Relaxed structures from a DFT study of an adatom of Au on free-standing monolayer 2H-WS2

They can include metastable forms and reference structures, such as a clean host or a free molecule. Learned potentials proposed many of the starting structures, and made any amorphous part.

A slab (AuS72W36, charge +2, net moment 1 μB), relaxed in r2SCAN+rVV10:
109
Lattice="19.0199 0 0 -9.5099 16.4717 0 0 0 19" pbc="T T F"
S 0.003 1.837 6.864
S 3.171 1.828 6.864
S 6.337 1.829 6.858
S 9.511 1.833 6.857
S 12.683 1.828 6.861
S 15.845 1.836 6.861
S -1.582 4.572 6.861
S 1.584 4.574 6.86
S 4.755 4.577 6.858
S 7.928 4.573 6.856
S 11.092 4.573 6.857
S 14.264 4.578 6.86
S -3.173 7.318 6.856
S 0.001 7.322 6.858
S 3.174 7.318 6.857
S 6.338 7.319 6.857
S 9.509 7.323 6.856
S 12.682 7.319 6.856
S -4.755 10.069 6.857
S -1.582 10.064 6.856
S 1.584 10.065 6.857
S 4.755 10.067 6.858
S 7.928 10.065 6.862
S 11.093 10.062 6.858
S -6.339 12.811 6.863
S -3.173 12.811 6.857
S 0.001 12.815 6.856
S 3.174 12.81 6.86
S 6.335 12.805 6.861
S 9.514 12.807 6.86
S -7.92 15.555 6.862
S -4.754 15.56 6.861
S -1.583 15.556 6.857
S 1.582 15.556 6.86
S 4.75 15.558 6.861
S 7.927 15.555 6.884
W 0.026 0.016 8.431
W 9.509 0.007 8.421
W 15.826 0.014 8.428
W 1.591 2.749 8.429
W 7.919 2.742 8.42
W 11.099 2.743 8.421
W 17.431 2.745 8.429
W 4.757 2.752 8.423
W 14.263 2.753 8.426
W -3.165 5.489 8.422
W 0.002 5.496 8.422
W 3.166 5.488 8.421
W 6.347 5.486 8.419
W 9.51 5.496 8.419
W 12.672 5.488 8.42
W -4.755 8.242 8.419
W -1.591 8.232 8.419
W 1.593 8.231 8.419
W 4.756 8.24 8.42
W 7.92 8.231 8.421
W 11.1 8.23 8.42
W -3.164 10.977 8.419
W 0.001 10.989 8.418
W 3.166 10.977 8.421
W 6.34 10.974 8.425
W 9.515 10.98 8.426
W 12.675 10.976 8.422
W -7.922 13.724 8.429
W -4.752 13.733 8.423
W -1.59 13.724 8.42
W 1.589 13.723 8.422
W 4.754 13.729 8.427
W 7.924 13.694 8.428
W -6.338 16.468 8.429
W -3.163 16.47 8.422
W 3.162 16.469 8.426
S 7.925 15.554 9.918
S 0.005 1.845 9.993
S 3.178 1.831 9.989
S 6.34 1.83 9.985
S 9.509 1.834 9.983
S 12.677 1.832 9.988
S 15.842 1.841 9.992
S -1.583 4.58 9.988
S 1.586 4.582 9.988
S 4.758 4.58 9.984
S 7.928 4.574 9.982
S 11.091 4.575 9.983
S 14.262 4.584 9.985
S -3.173 7.321 9.983
S 0 7.326 9.982
S 3.173 7.32 9.983
S 6.338 7.317 9.983
S 9.51 7.321 9.983
S 12.682 7.319 9.983
S -4.753 10.068 9.983
S -1.581 10.064 9.98
S 1.582 10.064 9.981
S 4.75 10.063 9.986
S 7.927 10.059 9.986
S 11.097 10.058 9.986
S -6.333 12.807 9.986
S -3.17 12.809 9.983
S -0.001 12.813 9.983
S 3.168 12.807 9.986
S 6.332 12.799 9.99
S 9.517 12.801 9.992
S -7.913 15.553 9.994
S -4.747 15.558 9.987
S -1.582 15.555 9.983
S 1.577 15.554 9.985
S 4.744 15.557 9.991
Au 7.922 15.54 12.144

A slab (AuS72W36, charge +1), relaxed in r2SCAN+rVV10:
109
Lattice="19.0199 0 0 -9.5099 16.4717 0 0 0 19" pbc="T T F"
S 0.005 1.84 6.868
S 3.172 1.831 6.873
S 6.341 1.832 6.869
S 9.51 1.832 6.869
S 12.679 1.831 6.872
S 15.847 1.841 6.867
S -1.584 4.578 6.872
S 1.588 4.579 6.871
S 4.757 4.576 6.869
S 7.926 4.576 6.869
S 11.095 4.576 6.869
S 14.264 4.579 6.87
S -3.169 7.322 6.868
S 0.001 7.322 6.868
S 3.171 7.32 6.869
S 6.342 7.32 6.869
S 9.51 7.32 6.869
S 12.68 7.321 6.869
S -4.754 10.065 6.868
S -1.584 10.066 6.868
S 1.585 10.065 6.868
S 4.754 10.062 6.87
S 7.926 10.064 6.872
S 11.098 10.062 6.87
S -6.337 12.81 6.872
S -3.168 12.811 6.868
S 0 12.811 6.868
S 3.168 12.81 6.871
S 6.334 12.802 6.866
S 9.518 12.803 6.867
S -7.913 15.555 6.867
S -4.75 15.557 6.871
S -1.584 15.557 6.869
S 1.581 15.557 6.87
S 4.745 15.555 6.867
S 7.926 15.557 6.879
W 0.027 0.015 8.43
W 3.177 -0.001 8.436
W 6.343 0.002 8.433
W 9.508 0.002 8.433
W 12.674 -0.001 8.435
W 15.825 0.015 8.429
W -1.584 2.748 8.435
W 4.758 2.747 8.434
W 7.926 2.746 8.432
W 11.094 2.747 8.433
W 1.588 2.752 8.436
W 14.264 2.752 8.435
W -3.17 5.493 8.433
W 0.002 5.493 8.433
W 3.174 5.492 8.433
W 6.342 5.49 8.432
W 9.51 5.49 8.432
W 12.678 5.492 8.433
W -4.754 8.236 8.432
W -1.584 8.236 8.432
W 1.586 8.236 8.432
W 4.756 8.233 8.433
W 7.926 8.233 8.433
W 11.096 8.233 8.433
W -6.337 10.979 8.433
W -3.169 10.981 8.432
W 0.001 10.981 8.431
W 3.169 10.979 8.433
W 6.336 10.976 8.435
W 9.516 10.976 8.435
W -7.922 13.725 8.435
W -4.751 13.726 8.433
W -1.584 13.727 8.432
W 1.583 13.726 8.433
W 4.753 13.725 8.434
W 7.926 13.697 8.429
S 7.925 15.556 9.905
S 0.006 1.84 9.996
S 3.175 1.833 9.997
S 6.343 1.831 9.997
S 9.509 1.831 9.996
S 12.676 1.833 9.996
S 15.846 1.84 9.996
S -1.584 4.581 9.996
S 1.589 4.583 9.997
S 4.758 4.577 9.997
S 7.926 4.576 9.996
S 11.094 4.577 9.997
S 14.263 4.583 9.997
S -3.169 7.323 9.996
S 0.001 7.323 9.996
S 3.171 7.321 9.996
S 6.341 7.319 9.996
S 9.511 7.319 9.996
S 12.681 7.321 9.996
S -4.752 10.065 9.996
S -1.584 10.066 9.995
S 1.584 10.065 9.996
S 4.751 10.06 9.996
S 7.926 10.061 9.996
S 11.101 10.06 9.997
S -6.334 12.809 9.996
S -3.167 12.81 9.996
S -0.001 12.81 9.995
S 3.166 12.809 9.996
S 6.335 12.802 9.995
S 9.517 12.802 9.995
S -7.913 15.556 9.996
S -4.746 15.555 9.997
S -1.584 15.557 9.996
S 1.578 15.555 9.996
S 4.745 15.556 9.995
Au 7.908 15.539 12.134

A slab (AuS72W36, charge +1), relaxed in r2SCAN+rVV10:
109
Lattice="19.0199 0 0 -9.5099 16.4717 0 0 0 19" pbc="T T F"
S 0.001 1.842 7.05
S 3.175 1.832 7.049
S 6.341 1.83 7.044
S 9.51 1.83 7.039
S 12.68 1.83 7.044
S 15.846 1.832 7.049
S -1.587 4.577 7.048
S 1.587 4.577 7.049
S 4.756 4.575 7.044
S 7.926 4.575 7.038
S 11.095 4.575 7.038
S 14.264 4.575 7.043
S -3.171 7.321 7.041
S 0 7.32 7.043
S 3.171 7.321 7.041
S 6.341 7.32 7.039
S 9.51 7.32 7.039
S 12.679 7.32 7.039
S -4.755 10.065 7.043
S -1.585 10.066 7.041
S 1.585 10.066 7.04
S 4.755 10.065 7.042
S 7.926 10.065 7.045
S 11.095 10.065 7.046
S -3.171 12.811 7.045
S 0 12.811 7.041
S 3.171 12.812 7.044
S 6.34 12.809 7.05
S 7.915 15.55 7.05
S -1.584 15.556 7.042
S 1.585 15.556 7.042
S 4.754 15.557 7.05
S -6.339 12.808 7.051
S 9.51 12.805 7.051
S -7.914 15.549 7.051
S -4.752 15.556 7.05
W 0 -0.001 8.584
W 3.182 0.004 8.618
W 6.345 0 8.609
W 9.511 0.001 8.604
W 12.676 0 8.608
W 15.84 0.004 8.618
W 4.761 2.748 8.611
W 7.927 2.746 8.603
W 11.094 2.746 8.603
W 14.26 2.748 8.61
W 1.595 2.752 8.617
W 17.426 2.753 8.617
W -3.172 5.494 8.608
W 0 5.493 8.611
W 3.173 5.494 8.608
W 6.343 5.491 8.603
W 9.51 5.49 8.601
W 12.678 5.491 8.603
W -1.586 8.237 8.605
W 1.586 8.237 8.604
W 4.756 8.235 8.604
W 7.925 8.233 8.604
W 11.095 8.233 8.604
W 14.264 8.235 8.604
W -6.338 10.976 8.61
W -3.169 10.98 8.606
W 0 10.981 8.604
W 3.169 10.98 8.605
W 6.338 10.977 8.609
W 9.51 10.974 8.613
W -4.752 13.724 8.613
W -1.583 13.726 8.606
W 1.584 13.726 8.605
W 4.753 13.725 8.612
W 7.923 13.715 8.619
W 11.097 13.713 8.619
S 0.001 1.843 10.162
S 3.18 1.836 10.174
S 6.348 1.831 10.171
S 9.511 1.831 10.167
S 12.673 1.832 10.17
S 15.841 1.836 10.173
S -1.59 4.589 10.175
S 1.59 4.589 10.175
S 4.76 4.581 10.17
S 7.928 4.576 10.166
S 11.093 4.576 10.166
S 14.26 4.581 10.17
S -3.172 7.325 10.168
S 0 7.326 10.169
S 3.172 7.325 10.168
S 6.341 7.319 10.167
S 9.51 7.317 10.167
S 12.679 7.319 10.167
S -4.752 10.061 10.17
S -1.584 10.066 10.168
S 1.584 10.066 10.168
S 4.752 10.062 10.169
S 7.922 10.058 10.172
S 11.098 10.057 10.172
S -6.33 12.8 10.177
S -3.164 12.808 10.171
S 0.001 12.81 10.168
S 3.166 12.808 10.171
S 6.331 12.8 10.176
S 9.51 12.8 10.175
S -7.912 15.549 10.162
S -4.74 15.554 10.176
S -1.579 15.556 10.169
S 1.581 15.556 10.169
S 4.742 15.554 10.175
S 7.914 15.55 10.163
Au 0.026 -0.001 11.962

A slab (AuS72W36, net moment 1 μB), relaxed in r2SCAN+rVV10:
109
Lattice="19.0199 0 0 -9.5099 16.4717 0 0 0 19" pbc="T T F"
S -0.002 1.834 6.795
S 3.172 1.834 6.795
S 6.341 1.83 6.8
S 9.511 1.83 6.801
S 12.68 1.83 6.801
S 15.849 1.831 6.8
S -1.586 4.577 6.8
S 1.585 4.576 6.801
S 4.756 4.577 6.8
S 7.925 4.575 6.8
S 11.095 4.575 6.801
S 14.265 4.576 6.801
S -3.17 7.321 6.801
S 0 7.321 6.801
S 3.17 7.321 6.801
S 6.34 7.321 6.8
S 9.51 7.32 6.8
S 12.68 7.32 6.801
S -4.754 10.065 6.8
S -1.585 10.066 6.802
S 1.585 10.066 6.802
S 4.754 10.066 6.801
S 7.924 10.064 6.8
S 11.095 10.064 6.799
S -6.337 12.808 6.795
S -3.169 12.811 6.801
S 0 12.811 6.802
S 3.17 12.811 6.801
S 6.339 12.811 6.8
S 9.507 12.808 6.795
S -7.925 15.556 6.79
S -4.751 15.556 6.795
S -1.583 15.556 6.801
S 1.585 15.556 6.802
S 4.753 15.556 6.8
S 7.921 15.556 6.795
W 3.175 0.003 8.354
W 6.341 0 8.362
W 9.51 0 8.364
W 12.68 0 8.364
W 15.848 0 8.362
W 19.015 0.003 8.353
W -1.586 2.747 8.362
W 1.585 2.744 8.361
W 4.756 2.746 8.361
W 7.926 2.745 8.363
W 11.095 2.745 8.364
W 14.264 2.746 8.363
W -3.17 5.491 8.363
W 0 5.491 8.363
W 3.17 5.49 8.363
W 6.34 5.49 8.363
W 9.51 5.49 8.363
W 12.68 5.491 8.363
W -4.755 8.236 8.364
W -1.585 8.236 8.364
W 1.585 8.236 8.364
W 4.755 8.236 8.364
W 7.925 8.235 8.363
W 11.095 8.235 8.363
W -6.34 10.98 8.362
W -3.171 10.981 8.364
W 0 10.981 8.365
W 3.17 10.981 8.364
W 6.34 10.981 8.363
W 9.509 10.98 8.361
W -4.756 13.727 8.362
W -1.585 13.726 8.364
W 1.585 13.726 8.365
W 4.755 13.727 8.363
W 7.926 13.727 8.361
W 11.095 13.721 8.354
S -0.001 1.829 9.925
S 3.171 1.829 9.925
S 6.34 1.83 9.925
S 9.51 1.83 9.926
S 12.68 1.83 9.926
S 15.85 1.83 9.925
S -1.585 4.575 9.926
S 1.585 4.574 9.925
S 4.755 4.575 9.926
S 7.925 4.575 9.926
S 11.095 4.575 9.926
S 14.265 4.576 9.926
S -3.17 7.321 9.927
S 0 7.32 9.927
S 3.17 7.32 9.926
S 6.34 7.32 9.926
S 9.51 7.32 9.926
S 12.68 7.321 9.926
S -4.756 10.066 9.926
S -1.586 10.066 9.927
S 1.585 10.066 9.927
S 4.755 10.066 9.926
S 7.925 10.066 9.925
S 11.095 10.066 9.925
S -6.342 12.811 9.925
S -3.172 12.813 9.926
S 0 12.812 9.927
S 3.171 12.811 9.927
S 6.342 12.812 9.925
S 9.511 12.811 9.924
S -7.924 15.556 9.89
S -4.756 15.558 9.925
S -1.585 15.557 9.926
S 1.585 15.557 9.927
S 4.755 15.557 9.926
S 7.925 15.557 9.925
Au -7.875 15.54 12.21

A slab (AuS72W36, net moment 1 μB), relaxed in r2SCAN+rVV10:
109
Lattice="19.0199 0 0 -9.5099 16.4717 0 0 0 19" pbc="T T F"
S 0 1.846 6.8
S 3.17 1.847 6.799
S 6.34 1.846 6.8
S 9.51 1.845 6.8
S 12.679 1.846 6.8
S 15.849 1.847 6.799
S -1.585 4.591 6.801
S 1.585 4.591 6.801
S 4.755 4.591 6.8
S 7.925 4.59 6.8
S 11.095 4.59 6.8
S 14.265 4.591 6.801
S -3.17 7.336 6.801
S 0 7.336 6.801
S 3.169 7.336 6.801
S 6.339 7.335 6.8
S 9.51 7.335 6.8
S 12.681 7.335 6.8
S -4.755 10.081 6.8
S -1.585 10.081 6.801
S 1.585 10.081 6.801
S 4.754 10.081 6.8
S 7.923 10.078 6.795
S 11.097 10.078 6.795
S -6.336 12.826 6.795
S -3.169 12.826 6.8
S 0 12.826 6.801
S 3.168 12.826 6.8
S 6.335 12.826 6.795
S 9.51 12.827 6.79
S -7.924 15.576 6.795
S -4.754 15.573 6.799
S -1.585 15.572 6.8
S 1.584 15.572 6.8
S 4.754 15.573 6.799
S 7.923 15.576 6.795
W 0 0.014 8.361
W 3.17 0.017 8.361
W 6.34 0.016 8.362
W 9.51 0.015 8.363
W 12.679 0.016 8.363
W 15.849 0.017 8.361
W -1.586 2.76 8.363
W 1.585 2.761 8.363
W 4.755 2.761 8.363
W 7.925 2.761 8.363
W 11.095 2.761 8.363
W 14.264 2.761 8.363
W -3.17 5.506 8.363
W 0 5.506 8.364
W 3.17 5.506 8.363
W 6.34 5.506 8.363
W 9.51 5.505 8.363
W 12.68 5.506 8.363
W 7.924 8.25 8.361
W 11.095 8.25 8.361
W -4.756 8.251 8.363
W -1.585 8.251 8.364
W 1.585 8.251 8.364
W 4.755 8.251 8.363
W -6.341 10.997 8.361
W -3.17 10.997 8.363
W 0 10.996 8.364
W 3.17 10.997 8.363
W 6.341 10.997 8.361
W 9.51 10.991 8.354
W -7.92 13.745 8.353
W -4.754 13.742 8.361
W -1.585 13.742 8.363
W 1.584 13.742 8.363
W 4.753 13.742 8.361
W 7.92 13.745 8.353
S 0 1.844 9.925
S 3.17 1.845 9.925
S 6.34 1.845 9.926
S 9.51 1.845 9.926
S 12.68 1.845 9.926
S 15.849 1.845 9.925
S -1.585 4.59 9.926
S 1.585 4.59 9.926
S 4.755 4.591 9.926
S 7.925 4.591 9.926
S 11.095 4.591 9.926
S 14.265 4.591 9.926
S -3.171 7.336 9.926
S 0 7.336 9.926
S 3.17 7.336 9.926
S 6.34 7.336 9.926
S 9.51 7.336 9.925
S 12.68 7.336 9.926
S -4.757 10.082 9.925
S -1.586 10.082 9.926
S 1.585 10.082 9.926
S 4.756 10.082 9.925
S 7.926 10.081 9.924
S 11.094 10.081 9.924
S -6.341 12.828 9.924
S -3.17 12.827 9.925
S 0 12.827 9.926
S 3.17 12.827 9.926
S 6.34 12.828 9.924
S 9.51 12.828 9.89
S -7.924 15.571 9.924
S -4.755 15.572 9.924
S -1.585 15.572 9.926
S 1.585 15.572 9.926
S 4.755 15.572 9.924
S 7.924 15.571 9.924
Au 9.506 12.872 12.21

A slab (AuS72W36, charge +1), relaxed in HSE06:
109
Lattice="18.9535 0 0 -9.4768 16.4142 0 0 0 19" pbc="T T F"
S 0.003 1.83 6.847
S 3.159 1.824 6.846
S 6.318 1.824 6.839
S 9.477 1.824 6.839
S 12.635 1.823 6.846
S 15.791 1.829 6.847
S -1.58 4.559 6.845
S 1.581 4.561 6.843
S 4.739 4.559 6.839
S 7.897 4.559 6.838
S 11.055 4.559 6.839
S 14.213 4.561 6.843
S -3.159 7.295 6.839
S 0 7.295 6.839
S 3.159 7.295 6.839
S 6.319 7.294 6.839
S 9.476 7.294 6.839
S 12.635 7.295 6.839
S -4.739 10.03 6.839
S -1.58 10.031 6.838
S 1.58 10.03 6.839
S 4.737 10.028 6.843
S 7.897 10.03 6.846
S 11.057 10.028 6.843
S -6.318 12.766 6.845
S -3.159 12.767 6.839
S 0 12.767 6.839
S 3.159 12.766 6.845
S 6.314 12.76 6.847
S 9.48 12.76 6.848
S -7.89 15.502 6.847
S -4.736 15.502 6.843
S -1.58 15.503 6.839
S 1.577 15.502 6.843
S 4.731 15.502 6.847
S 7.897 15.502 6.87
W 0.024 0.014 8.41
W 3.166 -0.001 8.406
W 6.32 0.001 8.399
W 9.474 0.001 8.399
W 12.629 -0.001 8.406
W 15.77 0.013 8.41
W -1.579 2.738 8.408
W 1.582 2.742 8.406
W 4.741 2.737 8.4
W 7.897 2.736 8.398
W 11.054 2.737 8.4
W 14.212 2.742 8.406
W -3.16 5.474 8.401
W 0.001 5.474 8.4
W 3.161 5.472 8.399
W 6.318 5.471 8.398
W 9.476 5.471 8.398
W 12.633 5.472 8.399
W -4.739 8.207 8.398
W -1.58 8.207 8.397
W 1.579 8.207 8.398
W 4.738 8.204 8.399
W 7.897 8.204 8.4
W 11.056 8.204 8.399
W -6.316 10.94 8.401
W -3.159 10.942 8.397
W -0.001 10.942 8.397
W 3.157 10.94 8.401
W 6.313 10.937 8.406
W 9.481 10.937 8.406
W 7.897 13.65 8.411
W -7.895 13.677 8.408
W -4.736 13.678 8.401
W -1.58 13.678 8.398
W 1.576 13.678 8.401
W 4.735 13.677 8.408
S 7.897 15.502 9.901
S 0.007 1.838 9.965
S 3.165 1.827 9.961
S 6.32 1.825 9.958
S 9.474 1.825 9.958
S 12.629 1.827 9.962
S 15.788 1.838 9.965
S -1.58 4.567 9.961
S 1.583 4.568 9.96
S 4.741 4.561 9.958
S 7.897 4.559 9.956
S 11.054 4.561 9.958
S 14.212 4.568 9.96
S -3.159 7.298 9.957
S 0 7.298 9.957
S 3.158 7.295 9.957
S 6.317 7.292 9.958
S 9.477 7.292 9.958
S 12.636 7.295 9.957
S -4.736 10.029 9.957
S -1.58 10.03 9.955
S 1.576 10.029 9.957
S 4.732 10.023 9.96
S 7.897 10.023 9.962
S 11.062 10.023 9.96
S -6.31 12.762 9.961
S -3.156 12.765 9.957
S -0.003 12.764 9.957
S 3.151 12.762 9.961
S 6.308 12.753 9.965
S 9.486 12.753 9.965
S -7.881 15.501 9.965
S -4.729 15.5 9.96
S -1.58 15.502 9.957
S 1.57 15.5 9.96
S 4.722 15.5 9.965
Au 7.895 15.502 12.162

A slab (AuS72W36, charge +1), relaxed in HSE06:
109
Lattice="18.9535 0 0 -9.4768 16.4142 0 0 0 19" pbc="T T F"
S -0.018 1.838 6.846
S 3.149 1.838 6.847
S 6.305 1.832 6.847
S 9.463 1.833 6.841
S 12.621 1.833 6.841
S 15.78 1.832 6.846
S -1.595 4.57 6.843
S 1.566 4.568 6.845
S 4.726 4.57 6.843
S 7.884 4.567 6.841
S 11.042 4.568 6.84
S 14.2 4.568 6.841
S -3.173 7.303 6.84
S -0.014 7.304 6.84
S 3.145 7.304 6.84
S 6.305 7.303 6.84
S 9.464 7.303 6.841
S 12.621 7.303 6.841
S -4.751 10.037 6.844
S -1.594 10.039 6.841
S 1.565 10.039 6.84
S 4.725 10.039 6.84
S 7.883 10.037 6.844
S 11.042 10.039 6.847
S -6.328 12.768 6.848
S -3.173 12.775 6.847
S -0.014 12.775 6.841
S 3.145 12.775 6.841
S 6.304 12.775 6.846
S 9.459 12.768 6.847
S -4.745 15.51 6.848
S -1.591 15.511 6.844
S 1.565 15.511 6.841
S 4.722 15.511 6.843
S 7.876 15.51 6.847
S -7.911 15.511 6.869
W 3.169 0.022 8.41
W 6.311 0.007 8.407
W 9.465 0.01 8.401
W 12.619 0.01 8.4
W 15.774 0.007 8.406
W 18.915 0.022 8.41
W 1.566 2.747 8.407
W 7.886 2.745 8.402
W 11.042 2.745 8.399
W 14.199 2.745 8.401
W 4.727 2.75 8.406
W 17.358 2.751 8.405
W -0.015 5.482 8.401
W 3.146 5.482 8.401
W 6.306 5.481 8.4
W 9.464 5.479 8.399
W 12.621 5.479 8.399
W 15.778 5.481 8.4
W -1.593 8.215 8.399
W 1.566 8.216 8.398
W 4.725 8.215 8.399
W 7.883 8.213 8.4
W 11.042 8.213 8.402
W 14.201 8.213 8.401
W -3.171 10.949 8.402
W 6.302 10.949 8.402
W 9.459 10.946 8.407
W 12.626 10.945 8.407
W -0.014 10.951 8.399
W 3.145 10.951 8.399
W -4.75 13.685 8.408
W -1.59 13.687 8.402
W 1.566 13.687 8.4
W 4.722 13.687 8.402
W 7.881 13.685 8.408
W 11.042 13.659 8.41
S -7.912 15.51 9.901
S -0.021 1.847 9.964
S 3.151 1.847 9.965
S 6.31 1.836 9.962
S 9.465 1.833 9.959
S 12.619 1.833 9.959
S 15.775 1.836 9.962
S -1.597 4.577 9.96
S 1.565 4.576 9.961
S 4.728 4.577 9.961
S 7.886 4.569 9.959
S 11.042 4.568 9.958
S 14.199 4.569 9.959
S -3.172 7.303 9.959
S -0.014 7.306 9.958
S 3.145 7.306 9.958
S 6.304 7.304 9.959
S 9.463 7.301 9.959
S 12.622 7.301 9.959
S -4.746 10.032 9.962
S -1.591 10.037 9.959
S 1.566 10.039 9.957
S 4.722 10.038 9.959
S 7.877 10.032 9.961
S 11.042 10.032 9.963
S -6.323 12.762 9.966
S -3.166 12.771 9.962
S -0.011 12.773 9.959
S 3.143 12.773 9.959
S 6.297 12.771 9.961
S 9.454 12.762 9.966
S -4.737 15.509 9.966
S -1.584 15.509 9.962
S 1.566 15.51 9.959
S 4.715 15.509 9.961
S 7.867 15.509 9.965
Au -7.903 15.496 12.16

A slab (AuS72W36, net moment 1 μB), relaxed in HSE06:
109
Lattice="18.9535 0 0 -9.4768 16.4142 0 0 0 19" pbc="T T F"
S 0 1.823 6.746
S 3.16 1.823 6.746
S 6.318 1.824 6.744
S 9.477 1.823 6.743
S 12.636 1.823 6.743
S 15.795 1.824 6.744
S -1.579 4.559 6.744
S 1.58 4.558 6.746
S 4.739 4.559 6.744
S 7.898 4.559 6.743
S 11.057 4.559 6.743
S 14.216 4.559 6.743
S -3.158 7.295 6.743
S 0.001 7.294 6.744
S 3.159 7.294 6.744
S 6.318 7.295 6.744
S 9.477 7.295 6.743
S 12.636 7.295 6.743
S -4.738 10.03 6.744
S -1.579 10.031 6.744
S 1.58 10.031 6.744
S 4.739 10.031 6.744
S 7.898 10.03 6.744
S 11.057 10.03 6.744
S -6.318 12.766 6.746
S -3.16 12.767 6.745
S 0 12.766 6.744
S 3.16 12.766 6.744
S 6.32 12.767 6.745
S 9.478 12.766 6.746
S -7.897 15.502 6.747
S -4.738 15.503 6.746
S -1.579 15.502 6.744
S 1.58 15.502 6.743
S 4.739 15.502 6.744
S 7.898 15.503 6.746
W -0.002 0.001 8.305
W 3.162 0.001 8.305
W 6.32 0 8.303
W 9.478 0 8.302
W 12.636 0 8.302
W 15.794 0 8.303
W -1.58 2.736 8.303
W 1.58 2.735 8.305
W 4.74 2.737 8.303
W 7.898 2.736 8.302
W 11.057 2.735 8.301
W 14.215 2.736 8.302
W -3.159 5.471 8.302
W 0 5.471 8.303
W 3.16 5.471 8.303
W 6.319 5.471 8.302
W 9.477 5.471 8.301
W 12.636 5.471 8.301
W -4.738 8.206 8.302
W -1.579 8.207 8.302
W 1.58 8.207 8.302
W 4.739 8.207 8.302
W 7.898 8.206 8.302
W 11.057 8.206 8.302
W -6.317 10.941 8.303
W -3.159 10.942 8.302
W 0 10.943 8.302
W 3.159 10.943 8.302
W 6.318 10.942 8.302
W 9.477 10.941 8.303
W -7.897 13.675 8.305
W -4.739 13.679 8.305
W -1.579 13.678 8.302
W 1.58 13.678 8.302
W 4.739 13.678 8.302
W 7.898 13.679 8.305
S -0.002 1.827 9.864
S 3.162 1.827 9.864
S 6.32 1.824 9.861
S 9.478 1.824 9.86
S 12.636 1.824 9.86
S 15.793 1.824 9.861
S -1.58 4.56 9.861
S 1.58 4.56 9.861
S 4.74 4.56 9.861
S 7.898 4.559 9.86
S 11.057 4.559 9.859
S 14.215 4.559 9.86
S -3.158 7.295 9.86
S 0 7.295 9.86
S 3.159 7.295 9.86
S 6.318 7.295 9.86
S 9.477 7.294 9.86
S 12.636 7.294 9.86
S -4.737 10.029 9.861
S -1.579 10.03 9.86
S 1.58 10.031 9.86
S 4.739 10.03 9.86
S 7.897 10.029 9.861
S 11.057 10.029 9.861
S -6.316 12.763 9.864
S -3.158 12.766 9.861
S 0.001 12.766 9.86
S 3.159 12.766 9.86
S 6.318 12.766 9.861
S 9.475 12.763 9.864
S -7.897 15.502 9.852
S -4.734 15.502 9.864
S -1.577 15.502 9.861
S 1.58 15.502 9.86
S 4.737 15.502 9.861
S 7.894 15.502 9.864
Au -7.894 15.51 12.257

A slab (AuS72W36, charge -1), relaxed in r2SCAN+rVV10:
109
Lattice="19.0199 0 0 -9.5099 16.4717 0 0 0 19" pbc="T T F"
S 0.001 1.816 6.88
S 3.168 1.828 6.863
S 6.339 1.829 6.861
S 9.51 1.828 6.86
S 12.681 1.829 6.86
S 15.853 1.828 6.862
S -1.582 4.569 6.87
S 1.583 4.569 6.871
S 4.752 4.576 6.863
S 7.924 4.576 6.86
S 11.096 4.576 6.859
S 14.268 4.576 6.861
S -3.168 7.321 6.867
S 0 7.319 6.87
S 3.169 7.321 6.868
S 6.338 7.322 6.862
S 9.51 7.322 6.861
S 12.683 7.323 6.862
S -4.758 10.071 6.87
S -1.586 10.066 6.869
S 1.586 10.066 6.87
S 4.759 10.071 6.871
S 7.926 10.069 6.863
S 11.095 10.069 6.862
S -6.351 12.818 6.88
S -3.176 12.812 6.871
S 0 12.809 6.868
S 3.177 12.812 6.87
S 6.352 12.818 6.88
S 9.51 12.828 6.873
S -7.939 15.548 6.874
S 7.941 15.548 6.871
S -4.757 15.555 6.863
S -1.585 15.553 6.863
S 1.586 15.553 6.862
S 4.758 15.555 6.862
W 6.341 -0.001 8.424
W 9.51 -0.001 8.424
W 12.68 -0.001 8.422
W 1.588 2.738 8.434
W 4.755 2.746 8.424
W 7.925 2.745 8.422
W 11.095 2.745 8.421
W 14.265 2.746 8.422
W 17.433 2.738 8.434
W -3.169 5.489 8.428
W 0 5.488 8.432
W 3.169 5.489 8.429
W 6.339 5.491 8.424
W 9.51 5.49 8.421
W 12.681 5.491 8.423
W -4.755 8.237 8.428
W -1.585 8.236 8.431
W 1.585 8.236 8.431
W 4.756 8.237 8.429
W 7.925 8.236 8.423
W 11.096 8.235 8.423
W -3.171 10.982 8.432
W 0 10.981 8.431
W 3.172 10.982 8.432
W 6.347 10.982 8.434
W 9.51 10.99 8.414
W 12.674 10.982 8.434
W -4.759 13.731 8.434
W -1.586 13.726 8.429
W 1.586 13.726 8.428
W 4.76 13.732 8.434
W -6.346 16.467 8.416
W 6.348 16.467 8.413
W 7.938 13.734 8.458
W 11.083 13.733 8.458
W 9.509 16.457 8.458
S 0 1.831 10.009
S 3.175 1.822 9.991
S 6.341 1.83 9.984
S 9.511 1.831 9.984
S 12.68 1.83 9.983
S 15.845 1.822 9.989
S -1.587 4.572 9.992
S 1.587 4.572 9.993
S 4.757 4.574 9.989
S 7.926 4.575 9.984
S 11.094 4.575 9.984
S 14.264 4.573 9.988
S -3.171 7.319 9.991
S 0 7.32 9.994
S 3.172 7.32 9.991
S 6.342 7.321 9.988
S 9.51 7.32 9.983
S 12.678 7.32 9.988
S -4.758 10.066 9.993
S -1.585 10.066 9.994
S 1.586 10.066 9.994
S 4.759 10.066 9.993
S 7.935 10.066 9.99
S 11.086 10.066 9.99
S -6.338 12.81 10.008
S -3.172 12.814 9.993
S 0 12.813 9.991
S 3.173 12.814 9.993
S 6.34 12.811 10.009
S 9.51 12.824 10.036
S 7.937 15.55 10.037
S -7.935 15.551 10.034
S -4.759 15.564 9.991
S -1.585 15.558 9.989
S 1.586 15.558 9.988
S 4.76 15.565 9.99
Au 9.474 14.642 12.141
